Relaxed structures: Pm-3m KZnF3(100) on Pm-3m KMnF3(100)

2 cells of KZnF3(100) on 1 of KMnF3(100), with [01-1] along [011]; the film is strained by +2.9% and +2.9% in the plane and −1.8% along its normal. The learned potential PET-MAD placed the film on the substrate, for up to three pairs of terminations. DFT then relaxed up to 6 Å on each side of the interface, with the rest of the substrate held and the rest of the film rigid, and the same atoms of each slab alone.

The interface (60 F, 20 K, 10 Mn and 10 Zn atoms), relaxed in r2SCAN+rVV10:
100
Lattice="5.8731 0 0 0 5.8731 0 0 0 51.2" pbc="T T F"
F 5.864 0.002 6.678
F 2.938 2.936 6.68
K 2.943 0.005 6.891
K 0 2.938 6.893
Mn 2.935 2.936 8.626
Mn 5.872 5.872 8.625
F 1.47 1.468 8.682
F 4.404 1.468 8.685
F 1.469 4.408 8.679
F 4.406 4.405 8.683
F 0.002 0 10.616
F 2.935 2.936 10.618
K 2.934 0.001 10.669
K 5.871 2.937 10.671
Mn 0 0 12.592
F 1.468 1.468 12.592
F 4.405 1.468 12.592
Mn 2.937 2.937 12.592
F 1.468 4.405 12.592
F 4.405 4.405 12.592
F 0 0 14.669
K 2.937 0 14.669
K 0 2.937 14.669
F 2.937 2.937 14.669
Mn 0 0 16.745
F 1.468 1.468 16.745
F 4.405 1.468 16.745
Mn 2.937 2.937 16.745
F 1.468 4.405 16.745
F 4.405 4.405 16.745
F 0 0 18.822
K 2.937 0 18.822
K 0 2.937 18.822
F 2.937 2.937 18.822
F 1.469 1.466 20.849
F 4.406 1.467 20.849
F 1.469 4.403 20.85
F 4.406 4.403 20.849
Mn 2.937 2.935 20.853
Mn 0.001 5.872 20.853
K 0.001 2.933 22.879
F 2.939 2.933 22.889
F 0 5.87 22.889
K 2.938 5.87 22.879
F 1.466 1.465 24.911
F 4.402 1.461 24.913
Mn 2.938 2.932 24.927
F 1.473 4.402 24.91
F 4.41 4.398 24.912
Mn 0.002 5.869 24.927
K 0.003 2.931 26.962
F 2.938 2.932 26.983
F 0.004 5.867 26.983
K 2.939 5.867 26.962
F 1.471 1.462 28.916
F 4.408 1.462 28.915
Zn 2.939 2.931 28.929
F 1.471 4.399 28.917
F 4.408 4.399 28.916
Zn 0.003 5.867 28.929
K 0.003 2.93 30.877
F 2.94 2.93 30.89
F 0.003 5.867 30.89
K 2.94 5.867 30.877
F 1.472 1.462 32.859
F 4.408 1.462 32.859
Zn 2.94 2.93 32.859
F 1.472 4.399 32.859
F 4.408 4.399 32.859
Zn 0.003 5.867 32.859
K 0.003 2.93 34.84
F 2.94 2.93 34.84
F 0.003 5.867 34.84
K 2.94 5.867 34.84
F 1.472 1.462 36.822
F 4.408 1.462 36.822
Zn 2.94 2.93 36.822
F 1.472 4.399 36.822
F 4.408 4.399 36.822
Zn 0.003 5.867 36.822
K 0.003 2.93 38.803
F 2.94 2.93 38.803
F 0.003 5.867 38.803
K 2.94 5.867 38.803
F 1.471 1.461 40.775
F 4.405 1.465 40.776
Zn 2.937 2.93 40.773
F 1.469 4.402 40.776
F 4.407 4.397 40.775
Zn 0 5.866 40.773
F 2.939 2.931 42.745
F 0.003 5.868 42.745
K 0 2.93 42.814
K 2.937 5.867 42.814
Zn 2.937 2.929 44.706
Zn 0 5.866 44.706
F 1.466 1.463 44.756
F 4.408 1.466 44.757
F 1.471 4.402 44.757
F 4.403 4.4 44.756

The strained slab of Pm-3m KZnF3(100) alone (30 F, 10 K and 10 Zn atoms), relaxed in r2SCAN+rVV10:
50
Lattice="5.8731 0 0 0 5.8731 0 0 0 32" pbc="T T F"
F 2.939 2.932 7.093
F 0.002 5.868 7.093
K 0.004 2.931 7.304
K 2.94 5.868 7.304
Zn 2.939 2.929 9.041
Zn 0.002 5.866 9.041
F 1.473 1.461 9.097
F 4.408 1.463 9.097
F 1.471 4.4 9.097
F 4.41 4.398 9.097
F 2.941 2.93 11.033
F 0.004 5.866 11.033
K 0.005 2.931 11.082
K 2.941 5.867 11.082
F 1.473 1.462 13.01
F 4.409 1.462 13.01
Zn 2.941 2.93 13.01
F 1.473 4.398 13.01
F 4.409 4.398 13.01
Zn 0.004 5.867 13.01
K 0.004 2.93 14.991
F 2.941 2.93 14.991
F 0.004 5.867 14.991
K 2.941 5.867 14.991
F 1.473 1.462 16.973
F 4.409 1.462 16.973
Zn 2.941 2.93 16.973
F 1.473 4.398 16.973
F 4.409 4.398 16.973
Zn 0.004 5.867 16.973
K 0.004 2.93 18.954
F 2.941 2.93 18.954
F 0.004 5.867 18.954
K 2.941 5.867 18.954
F 1.472 1.461 20.926
F 4.407 1.465 20.927
Zn 2.938 2.929 20.924
F 1.47 4.402 20.927
F 4.408 4.397 20.926
Zn 0.002 5.866 20.924
F 2.941 2.931 22.896
F 0.004 5.868 22.896
K 0.001 2.93 22.965
K 2.938 5.867 22.965
F 1.468 1.463 24.907
F 4.409 1.465 24.907
Zn 2.938 2.929 24.857
F 1.473 4.402 24.907
F 4.404 4.399 24.907
Zn 0.002 5.865 24.857

The interface (60 F, 20 K, 10 Mn and 10 Zn atoms), relaxed in r2SCAN+rVV10:
100
Lattice="5.8731 0 0 0 5.8731 0 0 0 51.2" pbc="T T F"
Mn 5.871 0.001 6.725
F 1.468 1.473 6.673
F 4.406 1.469 6.672
Mn 2.934 2.937 6.724
F 1.464 4.411 6.673
F 4.401 4.406 6.672
K 2.941 0.003 8.612
K 0 2.944 8.615
F 5.87 0 8.683
F 2.935 2.936 8.683
Mn 5.872 -0.001 10.657
F 1.467 1.47 10.654
F 4.403 1.468 10.654
Mn 2.934 2.935 10.658
F 1.468 4.409 10.653
F 4.407 4.403 10.654
F 0 0 12.625
K 2.937 0 12.625
K 0 2.937 12.625
F 2.937 2.937 12.625
Mn 0 0 14.702
F 1.468 1.468 14.702
F 4.405 1.468 14.702
Mn 2.937 2.937 14.702
F 1.468 4.405 14.702
F 4.405 4.405 14.702
F 0 0 16.778
K 2.937 0 16.778
K 0 2.937 16.778
F 2.937 2.937 16.778
Mn 0 0 18.855
F 1.468 1.468 18.855
F 4.405 1.468 18.855
Mn 2.937 2.937 18.855
F 1.468 4.405 18.855
F 4.405 4.405 18.855
K 0.001 2.936 20.882
F 2.94 2.938 20.89
F 0 5.871 20.89
K 2.938 5.872 20.882
F 1.475 1.464 22.911
F 4.411 1.469 22.914
Mn 2.94 2.935 22.927
F 1.469 4.401 22.915
F 4.406 4.406 22.917
Mn 0.004 5.872 22.927
F 0.007 0.001 24.978
K 0.005 2.934 24.96
F 2.94 2.932 24.978
K 2.941 5.872 24.959
F 1.474 1.466 26.909
F 4.411 1.466 26.908
Zn 2.942 2.934 26.919
F 1.474 4.403 26.906
F 4.411 4.403 26.904
Zn 0.006 5.871 26.919
K 0.006 2.934 28.858
F 2.943 2.936 28.872
F 0.006 5.869 28.872
K 2.943 5.87 28.858
F 1.475 1.466 30.824
F 4.411 1.466 30.824
Zn 2.943 2.934 30.833
F 1.475 4.402 30.825
F 4.411 4.402 30.826
Zn 0.006 5.87 30.833
K 0.006 2.934 32.801
F 2.943 2.934 32.801
F 0.006 5.87 32.801
K 2.943 5.87 32.801
F 1.475 1.466 34.782
F 4.411 1.466 34.782
Zn 2.943 2.934 34.782
F 1.475 4.402 34.782
F 4.411 4.402 34.782
Zn 0.006 5.87 34.782
K 0.006 2.934 36.763
F 2.943 2.934 36.763
F 0.006 5.87 36.763
K 2.943 5.87 36.763
F 1.475 1.466 38.744
F 4.411 1.466 38.744
Zn 2.943 2.934 38.744
F 1.475 4.402 38.744
F 4.411 4.402 38.744
Zn 0.006 5.87 38.744
K 0.005 2.932 40.673
F 2.944 2.934 40.721
F 0.007 5.871 40.721
K 2.941 5.868 40.673
F 1.475 1.464 42.656
F 4.41 1.469 42.657
Zn 2.94 2.933 42.715
F 1.474 4.405 42.657
F 4.411 4.401 42.656
Zn 0.004 5.87 42.715
K 0.008 2.936 44.452
K 2.945 5.872 44.452
F 2.94 2.936 44.664
F 0.004 5.872 44.664

The strained slab of Pm-3m KZnF3(100) alone (30 F, 10 K and 10 Zn atoms), relaxed in r2SCAN+rVV10:
50
Lattice="5.8731 0 0 0 5.8731 0 0 0 32" pbc="T T F"
F 4.501 1.38 7.082
F 1.564 1.557 7.082
F 4.324 4.317 7.082
F 1.387 4.494 7.082
Zn 0.007 0 7.156
Zn 2.945 2.936 7.156
K 2.945 0 9.044
K 0.01 2.938 9.047
F 2.944 2.936 9.114
F 0.006 5.872 9.114
F 1.475 1.467 11.075
F 4.412 1.467 11.076
Zn 2.944 2.936 11.089
F 1.476 4.404 11.075
F 4.413 4.404 11.076
Zn 0.008 5.872 11.089
K 0.008 2.935 13.057
F 2.944 2.935 13.057
F 0.008 5.872 13.057
K 2.944 5.872 13.057
F 1.476 1.467 15.038
F 4.413 1.467 15.038
Zn 2.944 2.935 15.038
F 1.476 4.403 15.038
F 4.413 4.403 15.038
Zn 0.008 5.872 15.038
K 0.008 2.935 17.02
F 2.944 2.935 17.02
F 0.008 5.872 17.02
K 2.944 5.872 17.02
F 1.476 1.467 19.001
F 4.413 1.467 19.001
Zn 2.944 2.935 19.001
F 1.476 4.403 19.001
F 4.413 4.403 19.001
Zn 0.008 5.872 19.001
K 0.006 2.933 20.93
K 2.943 5.87 20.93
F 2.945 2.936 20.978
F 0.008 5.872 20.978
F 1.476 1.465 22.913
F 4.412 1.47 22.913
F 1.475 4.406 22.913
F 4.413 4.402 22.913
Zn 2.942 2.934 22.971
Zn 0.005 5.871 22.971
K 2.946 0.001 24.709
K 0.009 2.937 24.709
F 0.005 0 24.921
F 2.942 2.937 24.921

The interface (60 F, 20 K, 10 Mn and 10 Zn atoms), relaxed in r2SCAN+rVV10:
100
Lattice="5.8731 0 0 0 5.8731 0 0 0 51.2" pbc="T T F"
F 5.864 0.002 6.587
F 2.938 2.936 6.589
K 2.943 0.005 6.8
K 0 2.938 6.802
Mn 2.935 2.936 8.535
Mn 5.872 5.872 8.534
F 1.47 1.468 8.591
F 4.404 1.468 8.594
F 1.469 4.408 8.588
F 4.406 4.405 8.592
F 0.002 0 10.525
F 2.935 2.936 10.527
K 2.934 0.001 10.578
K 5.871 2.937 10.58
Mn 0 0 12.501
F 1.468 1.468 12.501
F 4.405 1.468 12.501
Mn 2.937 2.937 12.501
F 1.468 4.405 12.501
F 4.405 4.405 12.501
F 0 0 14.578
K 2.937 0 14.578
K 0 2.937 14.578
F 2.937 2.937 14.578
Mn 0 0 16.654
F 1.468 1.468 16.654
F 4.405 1.468 16.654
Mn 2.937 2.937 16.654
F 1.468 4.405 16.654
F 4.405 4.405 16.654
F 0 0 18.731
K 2.937 0 18.731
K 0 2.937 18.731
F 2.937 2.937 18.731
F 1.463 1.473 20.747
F 4.414 4.395 20.747
F 4.399 1.46 20.777
Mn 2.938 2.934 20.766
F 1.478 4.41 20.779
Mn 0.002 5.871 20.767
K 0.003 2.932 22.799
F 2.939 2.934 22.808
F 0.001 5.872 22.804
K 2.94 5.869 22.8
F 1.47 1.459 24.598
F 4.414 4.403 24.598
Mn 2.94 2.93 24.841
Mn 0.004 5.867 24.84
F 4.411 1.47 25.054
F 1.479 4.401 25.054
F 0.012 0.002 26.992
F 2.948 2.938 26.992
Zn 4.419 1.472 27.087
Zn 1.482 4.409 27.087
F 2.949 0.003 27.168
F 0.013 2.939 27.168
K 1.481 1.471 28.988
F 4.417 1.47 29.027
F 1.481 4.407 29.027
K 4.418 4.407 28.988
F 0.012 0.002 30.971
F 2.949 0.002 30.983
Zn 4.417 1.47 30.99
F 0.013 2.938 30.983
F 2.949 2.939 30.971
Zn 1.481 4.407 30.99
K 1.481 1.47 32.956
F 4.417 1.47 32.956
F 1.481 4.407 32.956
K 4.417 4.407 32.956
F 0.012 0.002 34.937
F 2.949 0.002 34.937
Zn 4.417 1.47 34.937
F 0.012 2.938 34.937
F 2.949 2.938 34.937
Zn 1.481 4.407 34.937
K 1.481 1.47 36.918
F 4.417 1.47 36.918
F 1.481 4.407 36.918
K 4.417 4.407 36.918
F 0.012 0.002 38.9
F 2.949 0.002 38.9
Zn 4.417 1.47 38.9
F 0.012 2.938 38.9
F 2.949 2.938 38.9
Zn 1.481 4.407 38.9
K 1.479 1.468 40.828
K 4.415 4.404 40.828
F 4.418 1.47 40.876
F 1.481 4.407 40.876
F 0.011 0.005 42.812
F 2.949 0 42.812
F 0.012 2.937 42.812
F 2.948 2.941 42.812
Zn 4.414 1.469 42.87
Zn 1.478 4.406 42.87
K 1.482 1.472 44.607
K 4.419 4.409 44.607
F 4.414 1.472 44.819
F 1.478 4.408 44.819
